Relaxed point defects in GaTi3O12Tl9 (P1)

Each is one defect in a periodic cell, named by the atoms that it adds and removes. Nearby atoms may have rearranged, and its site needn't be the most stable one. Unless it was free, the lattice is the bulk crystal's, which may come from another functional.

One O vacancy (Ga4O47Ti12Tl36, charge +2), loosely relaxed in r2SCAN:
99
Lattice="0.0466 7.6633 -9.9475 -0.0464 7.6647 9.9486 12.814 0.0003 0.0069" pbc="T T T"
Ga 1.085 7.661 -9.683
O 2.233 7.647 -8.181
Tl 4.833 7.673 -7.36
Tl 10.95 7.669 -7.244
O 8.491 7.699 -6.859
Tl 1.478 5.779 -6.665
Tl 1.582 9.529 -6.602
O 4.098 9.554 -6.099
O 4.021 5.733 -5.933
O 7.261 5.709 -5.226
Ti 7.75 7.654 -5.21
O 7.198 9.61 -5.162
Ga 5.255 9.526 -4.666
O 5.773 3.847 -4.598
Ti 5.253 5.749 -4.648
O 5.809 7.619 -4.611
O 5.696 11.516 -4.631
O 8.919 3.704 -3.926
O 8.962 7.66 -3.898
O 8.868 11.634 -3.909
Tl 11.511 3.786 -3.422
Tl 11.513 7.663 -3.444
Tl 11.493 11.541 -3.419
O 4.456 5.725 -3.012
Tl 2.079 9.547 -2.975
O 4.545 9.576 -2.953
Tl 1.969 5.789 -2.919
Tl 8.486 1.851 -2.269
Tl 8.459 5.695 -2.298
Tl 8.455 9.603 -2.295
Tl 8.483 13.517 -2.249
O 10.805 9.585 -1.957
O 10.824 1.88 -1.887
O 10.808 5.736 -1.948
Tl 5.575 7.678 -1.873
O 10.814 13.452 -1.886
Tl 5.472 3.754 -1.777
Tl 5.488 11.462 -1.751
O 2.307 3.788 -1.151
O 2.349 7.68 -1.217
O 2.313 11.503 -1.156
Ti 11.535 5.741 -0.271
O 12.023 7.663 -0.26
Ti 11.535 9.585 -0.279
O 11.977 11.492 -0.253
Ti 11.509 1.927 -0.192
O 11.972 3.832 -0.232
Ti 11.51 13.397 -0.194
Tl 3.622 5.846 0.086
Tl 3.573 9.447 0.087
Tl 3.516 1.784 0.203
Ti 1.114 3.827 0.216
Ga 1.086 7.663 0.183
Ti 1.117 11.488 0.209
Tl 3.57 13.519 0.195
O 0.637 1.943 0.331
O 0.67 5.723 0.257
O 0.664 9.602 0.275
O 0.643 13.379 0.306
O 10.309 5.759 1.045
O 10.299 9.573 1.026
O 10.262 1.967 1.107
O 10.28 13.356 1.116
Tl 7.856 5.809 1.4
Tl 7.855 9.538 1.402
Tl 7.817 1.946 1.537
Tl 7.82 13.382 1.549
O 2.148 3.839 1.738
O 2.217 7.658 1.707
O 2.149 11.498 1.734
Tl 4.673 3.804 2.509
Tl 4.679 11.438 2.494
Tl 4.738 7.678 2.553
Tl 11.032 7.679 2.617
Tl 10.828 3.888 2.726
Tl 10.832 11.428 2.725
O 8.612 7.695 3.012
O 8.321 3.997 3.13
O 8.344 11.302 3.108
Tl 1.411 5.818 3.237
Tl 1.494 9.514 3.292
O 3.985 9.503 3.878
O 3.896 5.875 4.051
Ti 7.906 7.716 4.653
Ti 7.634 11.485 4.749
Ti 7.605 3.817 4.756
O 6.873 6.128 4.876
O 6.909 9.291 4.873
Ti 5.104 5.606 5.321
Ga 5.094 9.737 5.291
O 9.121 7.687 5.957
Tl 11.576 7.673 6.565
O 4.493 5.968 6.968
O 4.517 9.39 6.977
Tl 2.021 9.488 7.03
Tl 1.939 5.853 7.085
Tl 5.563 7.711 8.324
O 2.255 7.68 8.808
O 11.917 7.663 9.847

One Ga vacancy (Ga3O48Ti12Tl36, charge -3), relaxed in r2SCAN:
99
Lattice="0.0466 7.6633 -9.9475 -0.0464 7.6647 9.9486 12.814 0.0003 0.0069" pbc="T T T"
O 2.601 7.626 -7.94
Tl 4.915 7.68 -7.348
Tl 11.106 7.683 -7.273
Tl 1.455 5.853 -6.788
O 8.645 7.696 -6.804
Tl 1.638 9.476 -6.639
O 4.114 9.581 -6.056
O 4.045 5.737 -5.874
O 7.243 5.756 -5.277
Ti 7.754 7.665 -5.21
O 7.208 9.573 -5.218
O 5.836 3.87 -4.581
Ti 5.287 5.733 -4.608
Ga 5.304 9.602 -4.648
O 5.845 11.523 -4.591
O 5.828 7.635 -4.491
O 8.971 3.827 -3.919
O 8.972 11.513 -3.914
O 8.908 7.657 -3.84
Tl 11.448 7.66 -3.367
Tl 11.553 3.848 -3.318
Tl 11.554 11.485 -3.318
O 4.459 5.722 -2.965
Tl 2.004 5.874 -2.976
Tl 2.082 9.488 -3.008
O 4.511 9.617 -2.953
Tl 8.497 1.914 -2.263
Tl 8.356 5.696 -2.3
Tl 8.356 9.635 -2.316
Tl 8.51 13.415 -2.242
O 10.67 9.551 -1.963
O 10.901 1.923 -1.909
O 10.666 5.77 -1.942
Tl 5.554 7.72 -1.885
O 10.899 13.413 -1.901
Tl 5.357 11.591 -1.792
Tl 5.353 3.676 -1.746
O 2.142 4.174 -1.154
O 2.268 7.696 -1.147
O 2.125 11.179 -1.144
O 12.011 7.665 -0.499
O 11.935 3.947 -0.328
Ti 11.43 5.789 -0.255
Ti 11.422 9.541 -0.271
O 11.923 11.385 -0.348
Ti 11.649 1.858 -0.186
Ti 11.636 13.474 -0.168
Tl 3.644 5.876 0.125
Tl 3.596 9.469 0.126
Tl 3.082 1.564 0.225
Tl 3.171 13.677 0.217
O 0.662 2.119 0.344
Ti 1.045 3.991 0.262
Ga 1.025 7.671 0.271
Ti 1.021 11.336 0.274
O 0.631 13.2 0.422
O 0.451 5.837 0.583
O 0.43 9.5 0.587
O 10.19 9.493 1.033
O 10.212 5.837 1.062
O 10.449 2.025 1.182
O 10.435 13.309 1.191
Tl 7.955 1.877 1.544
Tl 7.77 9.601 1.543
Tl 7.77 5.73 1.568
Tl 7.929 13.456 1.574
O 2.274 7.676 1.723
O 2.145 4.01 1.766
O 2.145 11.307 1.767
Tl 4.698 3.672 2.39
Tl 4.858 7.718 2.533
Tl 4.686 11.578 2.453
Tl 10.932 3.908 2.712
Tl 10.863 7.679 2.717
Tl 10.915 11.408 2.713
O 8.493 3.805 3.071
O 8.452 7.702 3.08
O 8.478 11.46 3.072
Tl 1.531 5.841 3.291
Tl 1.612 9.494 3.368
O 4.07 5.691 3.835
O 4.099 9.622 3.76
Ti 7.707 3.831 4.721
O 7.208 5.745 4.66
Ti 7.677 7.667 4.733
O 7.154 9.582 4.732
Ti 7.697 11.499 4.726
Ti 5.226 5.718 5.198
O 5.716 7.626 5.243
Ga 5.242 9.607 5.214
O 8.901 7.661 6.053
Tl 11.496 7.667 6.605
O 4.318 5.7 6.774
O 4.419 9.608 6.868
Tl 2.016 9.546 7.006
Tl 1.891 5.816 7.062
Tl 5.177 7.673 8.094
O 2.639 7.65 8.381
O 11.748 7.666 9.789

One Ga vacancy (Ga3O48Ti12Tl36, charge -2, atomic moments summing to 0.8 μB), loosely relaxed in r2SCAN:
99
Lattice="0.0466 7.6633 -9.9475 -0.0464 7.6647 9.9486 12.814 0.0003 0.0069" pbc="T T T"
O 2.626 7.564 -7.968
Tl 4.972 7.662 -7.355
Tl 11.105 7.668 -7.252
O 8.648 7.691 -6.791
Tl 1.666 9.479 -6.653
Tl 1.476 5.792 -6.64
O 4.123 9.581 -6.091
O 4.048 5.721 -5.88
O 7.237 5.758 -5.265
Ti 7.756 7.668 -5.202
O 7.204 9.576 -5.226
Ga 5.302 9.613 -4.666
Ti 5.286 5.734 -4.606
O 5.843 11.53 -4.598
O 5.842 3.872 -4.541
O 5.815 7.641 -4.509
O 8.985 3.837 -3.908
O 8.968 11.51 -3.908
O 8.903 7.663 -3.826
Tl 11.43 7.66 -3.35
Tl 11.542 3.846 -3.306
Tl 11.514 11.476 -3.299
O 4.448 5.734 -2.967
Tl 1.996 5.877 -2.959
Tl 2.084 9.498 -3.016
O 4.503 9.63 -2.972
Tl 8.499 1.917 -2.253
Tl 8.359 5.698 -2.281
Tl 8.334 9.64 -2.307
Tl 8.46 13.412 -2.253
O 10.899 1.928 -1.891
O 10.676 5.756 -1.91
Tl 5.555 7.73 -1.903
O 10.643 9.54 -1.928
O 10.832 13.396 -1.883
Tl 5.362 3.667 -1.809
Tl 5.32 11.605 -1.803
O 2.152 4.099 -1.184
O 2.277 7.721 -1.167
O 2.137 11.267 -1.135
O 12.022 7.667 -0.468
O 11.947 3.932 -0.291
Ti 11.422 9.538 -0.254
O 11.927 11.386 -0.345
Ti 11.651 1.845 -0.174
Ti 11.455 5.783 -0.235
Ti 11.576 13.464 -0.162
Tl 3.654 5.861 0.097
Tl 3.61 9.46 0.106
Tl 3.166 1.664 0.217
Ti 1.052 3.956 0.242
Tl 2.837 13.826 0.235
O 0.686 2.078 0.314
Ga 1.039 7.679 0.258
Ti 1.011 11.342 0.275
O 0.513 5.825 0.539
O 0.58 13.212 0.454
O 0.461 9.514 0.578
O 10.259 5.836 1.099
O 10.208 9.498 1.063
O 10.465 2.02 1.206
O 10.394 13.29 1.204
Tl 7.98 1.878 1.548
Tl 7.815 5.733 1.572
Tl 7.784 9.618 1.555
Tl 7.921 13.453 1.58
O 2.289 7.697 1.711
O 2.151 3.94 1.756
O 2.134 11.381 1.78
Tl 4.746 3.697 2.396
Tl 4.644 11.632 2.384
Tl 4.89 7.721 2.498
Tl 10.95 3.892 2.74
Tl 10.879 7.684 2.747
Tl 10.908 11.413 2.74
O 8.509 3.807 3.078
O 8.466 7.717 3.087
O 8.478 11.467 3.089
Tl 1.543 5.832 3.248
Tl 1.658 9.488 3.358
O 4.154 9.673 3.691
O 4.084 5.689 3.802
Ti 7.712 3.833 4.721
O 7.212 5.752 4.654
Ti 7.685 7.676 4.733
O 7.159 9.59 4.748
Ti 7.705 11.504 4.745
Ti 5.234 5.728 5.17
O 5.713 7.636 5.221
Ga 5.241 9.62 5.189
O 8.899 7.66 6.062
Tl 11.472 7.651 6.627
O 4.313 5.714 6.745
O 4.366 9.581 6.827
Tl 1.914 5.719 6.956
Tl 1.989 9.52 7.012
Tl 5.206 7.652 8.057
O 2.629 7.559 8.439
O 11.71 7.649 9.797

One Ti vacancy (Ga4O48Ti11Tl36, charge -4), loosely relaxed in r2SCAN:
99
Lattice="0.0466 7.6633 -9.9475 -0.0464 7.6647 9.9486 12.814 0.0003 0.0069" pbc="T T T"
Ga 1.124 7.531 -9.736
O 2.291 7.469 -8.207
Tl 4.774 7.878 -7.581
Tl 11.017 7.582 -7.148
O 8.572 7.695 -6.838
Tl 1.606 5.789 -6.652
Tl 1.581 9.649 -6.714
O 4.139 5.823 -6.183
O 4.111 9.557 -6.063
O 7.244 5.746 -5.32
Ti 7.747 7.659 -5.203
O 7.199 9.579 -5.215
Ti 5.255 5.766 -4.795
O 5.746 3.868 -4.742
Ga 5.293 9.557 -4.652
O 5.842 7.624 -4.571
O 5.81 11.521 -4.52
O 8.912 3.839 -3.88
O 8.935 7.633 -3.869
O 8.877 11.499 -3.829
Tl 11.515 3.834 -3.371
Tl 11.376 11.509 -3.394
O 4.302 5.783 -3.245
Tl 11.595 7.666 -3.194
O 4.492 9.539 -2.967
Tl 2.058 9.566 -3.021
Tl 1.877 5.717 -2.856
Tl 8.31 9.529 -2.295
Tl 8.309 13.459 -2.276
Tl 8.499 1.921 -2.228
Tl 8.506 5.733 -2.204
O 10.909 1.983 -1.868
Tl 5.153 3.826 -1.889
O 10.898 5.677 -1.863
Tl 5.314 7.517 -1.854
O 10.622 9.667 -1.928
O 10.615 13.339 -1.898
Tl 5.459 11.436 -1.83
O 2.656 3.85 -1.585
O 2.248 7.94 -1.214
O 2.153 11.457 -1.13
O 12.001 7.785 -0.499
O 11.939 11.495 -0.36
Ti 11.43 9.598 -0.268
Ti 11.448 13.396 -0.249
Ti 11.68 1.978 -0.143
Ti 11.655 5.694 -0.13
O 11.742 3.835 0
Tl 3.601 9.448 0.125
Tl 3.64 13.496 0.139
Tl 3.053 2.265 0.225
Tl 3.137 5.491 0.22
Ga 1.039 7.801 0.223
Ti 1.056 11.481 0.292
O 0.671 1.736 0.397
O 0.636 5.944 0.456
O 0.474 9.654 0.544
O 0.509 13.322 0.528
O 10.231 9.576 1.07
O 10.269 13.418 1.107
O 10.488 1.704 1.216
O 10.463 5.957 1.223
Tl 7.998 1.938 1.564
Tl 7.96 5.721 1.599
Tl 7.8 9.54 1.578
Tl 7.809 13.449 1.609
O 2.246 7.859 1.731
O 2.214 11.478 1.735
O 2.521 3.87 2.043
Tl 4.731 7.525 2.435
Tl 4.837 11.426 2.429
Tl 4.835 3.816 2.588
Tl 11.099 3.815 2.663
Tl 10.904 11.48 2.701
Tl 10.943 7.767 2.795
Tl 1.361 5.694 3.086
O 8.5 7.7 3.109
O 8.49 11.45 3.095
O 8.604 3.798 3.154
Tl 1.642 9.529 3.368
O 4.124 9.506 3.696
O 4.014 5.791 4.06
Ti 7.69 3.828 4.735
O 7.195 5.74 4.675
O 7.144 9.578 4.717
Ti 7.668 11.492 4.727
Ti 7.692 7.662 4.753
Ga 5.226 9.554 5.176
Ti 5.236 5.758 5.341
O 5.793 7.628 5.4
O 8.894 7.672 6.074
Tl 11.557 7.664 6.764
O 4.347 9.566 6.801
Tl 1.933 5.754 6.97
O 4.387 5.761 6.969
Tl 1.941 9.606 7.028
Tl 5.231 7.865 8.156
O 2.234 7.381 8.724
O 11.983 7.541 9.467

One Ti vacancy (Ga4O48Ti11Tl36, charge -3, atomic moments summing to 0.8 μB), loosely relaxed in r2SCAN:
99
Lattice="0.0466 7.6633 -9.9475 -0.0464 7.6647 9.9486 12.814 0.0003 0.0069" pbc="T T T"
Ga 1.125 7.571 -9.76
O 2.283 7.535 -8.222
Tl 4.81 7.868 -7.56
Tl 11.03 7.602 -7.133
O 8.587 7.701 -6.83
Tl 1.592 9.658 -6.773
Tl 1.614 5.791 -6.694
O 4.144 5.823 -6.211
O 4.115 9.577 -6.088
O 7.255 5.746 -5.313
Ti 7.752 7.665 -5.202
O 7.196 9.582 -5.21
O 5.746 3.862 -4.779
Ti 5.266 5.76 -4.824
Ga 5.289 9.558 -4.664
O 5.834 7.623 -4.597
O 5.799 11.519 -4.514
O 8.913 3.835 -3.874
O 8.93 7.645 -3.858
O 8.884 11.501 -3.818
Tl 11.487 3.844 -3.359
Tl 11.373 11.506 -3.394
O 4.314 5.771 -3.269
Tl 11.545 7.675 -3.193
Tl 1.903 5.772 -2.972
Tl 2.066 9.519 -3.025
O 4.487 9.517 -2.976
Tl 8.302 9.538 -2.281
Tl 8.331 13.45 -2.252
Tl 8.496 1.922 -2.22
Tl 8.452 5.732 -2.218
O 10.901 1.969 -1.86
Tl 5.181 3.86 -1.895
O 10.825 5.696 -1.865
Tl 5.318 7.502 -1.875
O 10.614 9.694 -1.901
O 10.652 13.338 -1.874
Tl 5.447 11.426 -1.834
O 2.662 3.955 -1.523
O 2.247 7.793 -1.195
O 2.172 11.395 -1.148
O 11.976 7.779 -0.494
O 11.951 11.489 -0.292
Ti 11.424 9.6 -0.249
Ti 11.48 13.4 -0.228
Ti 11.683 1.993 -0.142
Ti 11.58 5.703 -0.14
O 11.719 3.853 -0.028
Tl 3.605 9.403 0.106
Tl 3.646 13.535 0.119
Tl 3.131 2.189 0.21
Tl 2.809 5.4 0.225
Ga 1.002 7.788 0.229
Ti 1.082 11.463 0.28
O 0.698 1.791 0.359
O 0.558 5.942 0.504
O 0.498 9.626 0.538
O 0.585 13.327 0.458
O 10.234 9.564 1.094
O 10.31 13.429 1.136
O 10.507 1.731 1.235
O 10.392 5.955 1.209
Tl 8.019 1.94 1.566
Tl 7.93 5.719 1.598
Tl 7.804 9.529 1.59
Tl 7.846 13.445 1.612
O 2.254 7.755 1.719
O 2.227 11.446 1.732
O 2.557 3.97 1.996
Tl 4.735 7.481 2.41
Tl 4.844 11.42 2.4
Tl 4.884 3.839 2.58
Tl 11.087 3.842 2.669
Tl 10.918 11.473 2.715
Tl 10.925 7.743 2.805
O 8.495 7.687 3.126
O 8.5 11.443 3.097
O 8.6 3.805 3.167
Tl 1.406 5.753 3.242
Tl 1.688 9.51 3.357
O 4.166 9.467 3.658
O 4.01 5.795 4.071
Ti 7.693 3.829 4.748
O 7.185 5.739 4.695
O 7.154 9.571 4.733
Ti 7.677 11.486 4.725
Ti 7.698 7.657 4.773
Ga 5.231 9.552 5.167
Ti 5.233 5.757 5.355
O 5.792 7.629 5.429
O 8.906 7.661 6.09
Tl 11.539 7.664 6.766
O 4.336 9.603 6.791
Tl 1.933 5.739 6.997
O 4.382 5.761 6.982
Tl 1.938 9.616 7.047
Tl 5.263 7.876 8.114
O 2.239 7.467 8.691
O 11.988 7.56 9.514

One Tl vacancy (Ga4O48Ti12Tl35, charge -1), loosely relaxed in r2SCAN:
99
Lattice="0.0466 7.6633 -9.9475 -0.0464 7.6647 9.9486 12.814 0.0003 0.0069" pbc="T T T"
Ga 1.264 7.693 -9.75
O 2.193 7.6 -8.13
Tl 4.656 7.814 -7.564
Tl 11.008 7.668 -7.199
O 8.558 7.7 -6.814
Tl 1.528 5.757 -6.685
Tl 1.602 9.531 -6.664
O 4.05 5.815 -6.066
O 4.057 9.585 -6.111
O 7.204 5.759 -5.259
Ti 7.722 7.67 -5.193
O 7.177 9.585 -5.201
O 5.73 3.876 -4.697
Ti 5.225 5.762 -4.717
Ga 5.261 9.588 -4.708
O 5.779 7.644 -4.583
O 5.769 11.526 -4.588
O 8.92 3.839 -3.885
O 8.911 7.65 -3.845
O 8.916 11.513 -3.845
Tl 11.461 3.807 -3.376
Tl 11.443 7.644 -3.381
Tl 11.456 11.513 -3.359
O 4.371 5.741 -3.094
Tl 2.057 9.531 -2.984
O 4.468 9.578 -3.012
Tl 1.933 5.835 -2.873
Tl 8.361 1.917 -2.271
Tl 8.406 9.584 -2.257
Tl 8.404 5.702 -2.239
Tl 8.402 13.465 -2.231
Tl 5.487 7.676 -1.965
O 10.781 1.885 -1.856
O 10.79 5.729 -1.873
O 10.775 9.556 -1.893
Tl 5.44 11.485 -1.913
O 10.798 13.478 -1.867
Tl 5.179 3.753 -1.751
O 2.413 3.959 -1.163
O 2.321 7.729 -1.184
O 2.263 11.412 -1.179
Ti 11.603 1.914 -0.223
O 12.06 3.824 -0.24
Ti 11.558 5.718 -0.21
O 11.994 7.654 -0.199
Ti 11.501 9.576 -0.213
O 11.944 11.496 -0.235
Ti 11.563 13.439 -0.204
Tl 3.612 9.482 0.137
O 0.766 1.951 0.173
Ti 1.237 3.826 0.198
Tl 3.653 5.946 0.173
Ga 1.071 7.677 0.228
Ti 1.103 11.471 0.211
Tl 3.629 13.41 0.167
O 0.686 5.733 0.289
O 0.601 9.598 0.346
O 0.689 13.357 0.278
O 10.349 5.708 1.124
O 10.28 9.576 1.105
O 10.358 13.446 1.134
O 10.431 1.919 1.152
Tl 7.827 9.582 1.544
Tl 7.921 1.92 1.568
Tl 7.85 5.714 1.58
Tl 7.855 13.456 1.592
O 2.212 7.687 1.734
O 2.173 11.456 1.708
O 2.174 3.875 1.766
Tl 4.657 3.722 2.399
Tl 4.828 11.468 2.53
Tl 4.855 7.696 2.589
Tl 10.889 7.665 2.72
Tl 10.881 11.489 2.734
Tl 10.932 3.832 2.762
O 8.496 3.817 3.135
O 8.448 7.695 3.109
O 8.452 11.463 3.105
Tl 1.487 5.819 3.256
Tl 1.615 9.534 3.355
O 4.051 9.583 3.78
O 3.995 5.704 3.908
O 7.157 5.749 4.72
Ti 7.649 7.671 4.747
Ti 7.651 11.501 4.743
Ti 7.67 3.838 4.763
O 7.116 9.587 4.795
O 5.679 7.639 5.249
Ga 5.186 9.595 5.249
Ti 5.179 5.745 5.255
O 8.87 7.669 6.071
Tl 11.402 7.688 6.546
O 4.331 5.778 6.875
O 4.343 9.594 6.899
Tl 1.877 5.773 7.074
Tl 1.936 9.521 7.227
Tl 5.114 7.796 8.213
O 2.382 7.523 8.731
O 12.059 7.672 9.777

One interstitial O atom (Ga4O49Ti12Tl36, charge -2), relaxed in r2SCAN:
101
Lattice="0.0466 7.6633 -9.9475 -0.0464 7.6647 9.9486 12.814 0.0003 0.0069" pbc="T T T"
Ga 1.19 7.685 -9.7
O 2.288 7.669 -8.174
Tl 10.77 7.692 -7.339
Tl 4.797 7.596 -7.201
O 8.32 7.662 -6.947
Tl 1.457 5.808 -6.724
Tl 1.609 9.561 -6.645
O 4.053 9.633 -6.064
O 3.866 5.593 -5.649
O 7.164 5.74 -5.209
Ti 7.656 7.651 -5.245
O 7.136 9.564 -5.183
Ga 5.236 9.602 -4.64
O 5.767 11.528 -4.59
O 5.808 3.846 -4.471
Ti 5.219 5.701 -4.506
O 5.75 7.622 -4.452
O 9.058 3.909 -3.977
O 8.969 7.66 -4.01
O 9.077 11.381 -4.039
Tl 11.61 3.887 -3.451
Tl 11.501 7.679 -3.465
Tl 11.601 11.474 -3.476
Tl 2.008 5.846 -2.933
Tl 2.045 9.517 -2.928
O 4.468 9.616 -2.934
O 4.488 5.722 -2.823
Tl 8.486 9.588 -2.384
Tl 8.621 1.992 -2.317
Tl 8.477 5.769 -2.348
Tl 8.599 13.285 -2.325
O 11.003 1.898 -2.016
O 11.006 13.457 -1.997
O 10.841 5.787 -1.934
Tl 5.593 7.762 -1.854
O 10.852 9.586 -1.942
Tl 5.598 3.711 -1.78
Tl 5.493 11.498 -1.846
O 2.15 4.037 -1.192
O 2.189 11.355 -1.169
O 2.28 7.692 -1.1
Ti 11.574 1.92 -0.267
Ti 11.568 13.443 -0.256
O 11.946 3.852 -0.223
Ti 11.484 5.757 -0.212
O 11.939 7.683 -0.161
Ti 11.49 9.608 -0.221
O 11.945 11.515 -0.196
Tl 3.795 1.768 0.11
Tl 3.652 5.84 0.073
Tl 3.895 13.659 0.07
O 5.495 0.167 0.207
Tl 3.578 9.488 0.162
Ti 1.1 3.874 0.256
Ga 1.022 7.678 0.304
Ti 1.104 11.493 0.257
O 0.664 13.385 0.34
O 0.657 1.982 0.352
O 0.55 5.758 0.424
O 0.567 9.611 0.386
O 10.244 1.882 0.937
O 10.243 13.472 0.963
O 10.211 5.74 1.061
O 10.212 9.617 1.054
Tl 7.58 1.85 1.348
Tl 7.646 13.437 1.423
Tl 7.727 5.766 1.489
Tl 7.746 9.59 1.516
O 2.125 3.952 1.786
O 2.113 7.709 1.84
O 2.12 11.431 1.794
Tl 4.686 3.815 2.539
Tl 4.728 7.703 2.624
Tl 4.629 11.539 2.618
Tl 10.727 3.767 2.656
Tl 10.821 7.68 2.664
Tl 10.762 11.567 2.655
O 8.31 3.918 3.051
O 8.374 7.676 3.1
O 8.352 11.417 3.081
Tl 1.43 5.812 3.315
Tl 1.515 9.548 3.411
O 4.012 9.646 3.907
O 3.917 5.689 4.021
Ti 7.663 3.823 4.728
Ti 7.694 7.663 4.779
Ti 7.675 11.5 4.76
O 7.217 5.746 4.924
O 7.178 9.583 4.911
O 5.665 7.636 5.025
Ti 5.188 5.753 5.3
Ga 5.233 9.575 5.314
O 9.023 7.673 6.02
Tl 11.526 7.668 6.398
O 4.427 5.793 6.948
Tl 1.971 5.816 7.134
Tl 2.134 9.545 7.084
O 4.56 9.5 7.051
Tl 6.052 7.688 7.972
O 2.303 7.681 8.77
O 12.026 7.681 9.765

One interstitial O atom (Ga4O49Ti12Tl36, charge -1, atomic moments summing to 0.8 μB), relaxed in r2SCAN:
101
Lattice="0.0466 7.6633 -9.9475 -0.0464 7.6647 9.9486 12.814 0.0003 0.0069" pbc="T T T"
Ga 1.188 7.678 -9.706
O 5.583 7.66 -9.55
O 2.3 7.668 -8.176
Tl 4.752 7.669 -7.256
Tl 10.811 7.676 -7.309
O 8.356 7.691 -6.948
Tl 1.475 5.787 -6.733
Tl 1.584 9.566 -6.668
O 4.077 9.592 -6.067
O 3.965 5.718 -5.86
Ti 7.688 7.667 -5.254
O 7.184 5.75 -5.216
O 7.167 9.582 -5.169
Ti 5.238 5.731 -4.594
Ga 5.27 9.6 -4.639
O 5.767 11.527 -4.578
O 5.776 3.865 -4.535
O 5.765 7.635 -4.537
O 9.028 3.883 -3.958
O 8.987 7.666 -4.007
O 9.031 11.457 -3.969
Tl 11.511 7.675 -3.465
Tl 11.566 11.484 -3.45
Tl 11.569 3.864 -3.45
O 4.446 5.754 -2.94
Tl 1.978 5.851 -2.904
Tl 2.07 9.51 -2.949
O 4.5 9.592 -2.938
Tl 8.481 9.579 -2.366
Tl 8.57 1.981 -2.325
Tl 8.489 5.772 -2.344
Tl 8.564 13.354 -2.313
O 10.942 1.901 -1.982
O 10.943 13.453 -1.978
O 10.85 5.776 -1.939
Tl 5.579 7.723 -1.872
O 10.842 9.572 -1.944
Tl 5.559 3.805 -1.79
Tl 5.524 11.463 -1.81
O 2.197 3.999 -1.173
O 2.185 11.351 -1.183
O 2.273 7.682 -1.119
Ti 11.567 1.918 -0.256
Ti 11.561 13.438 -0.252
O 11.96 3.842 -0.225
Ti 11.492 5.75 -0.219
O 11.943 7.674 -0.164
Ti 11.488 9.599 -0.226
O 11.947 11.511 -0.215
Tl 3.764 1.766 0.11
Tl 3.628 5.86 0.103
Tl 3.56 9.474 0.145
Tl 3.795 13.538 0.1
Ti 1.099 11.482 0.244
O 0.669 1.969 0.345
Ti 1.11 3.864 0.253
Ga 1.018 7.674 0.291
O 0.667 13.385 0.338
O 0.567 5.747 0.411
O 0.566 9.605 0.386
O 10.269 1.894 0.985
O 10.216 9.608 1.05
O 10.266 13.465 0.99
O 10.223 5.735 1.055
Tl 7.698 1.925 1.399
Tl 7.663 13.444 1.406
Tl 7.75 5.756 1.492
Tl 7.757 9.599 1.496
O 2.142 3.925 1.779
O 2.14 7.688 1.808
O 2.128 11.431 1.774
Tl 4.684 3.83 2.547
Tl 4.677 11.482 2.573
Tl 10.781 3.801 2.668
Tl 4.72 7.699 2.65
Tl 10.82 7.681 2.661
Tl 10.779 11.546 2.663
O 8.363 3.883 3.074
O 8.374 7.688 3.08
O 8.373 11.418 3.087
Tl 1.417 5.81 3.295
Tl 1.522 9.548 3.377
O 4.007 9.621 3.921
O 3.914 5.716 4.063
Ti 7.669 3.836 4.741
Ti 7.672 11.501 4.749
O 7.183 5.753 4.849
Ti 7.671 7.672 4.751
O 7.154 9.588 4.881
O 5.681 7.64 5.179
Ti 5.194 5.745 5.324
Ga 5.228 9.591 5.322
O 8.953 7.672 6.03
Tl 11.491 7.678 6.442
O 4.466 5.797 7.002
Tl 1.991 5.814 7.124
O 4.554 9.537 7.067
Tl 2.108 9.562 7.078
Tl 5.845 7.7 8.036
O 2.334 7.687 8.786
O 12.027 7.679 9.751
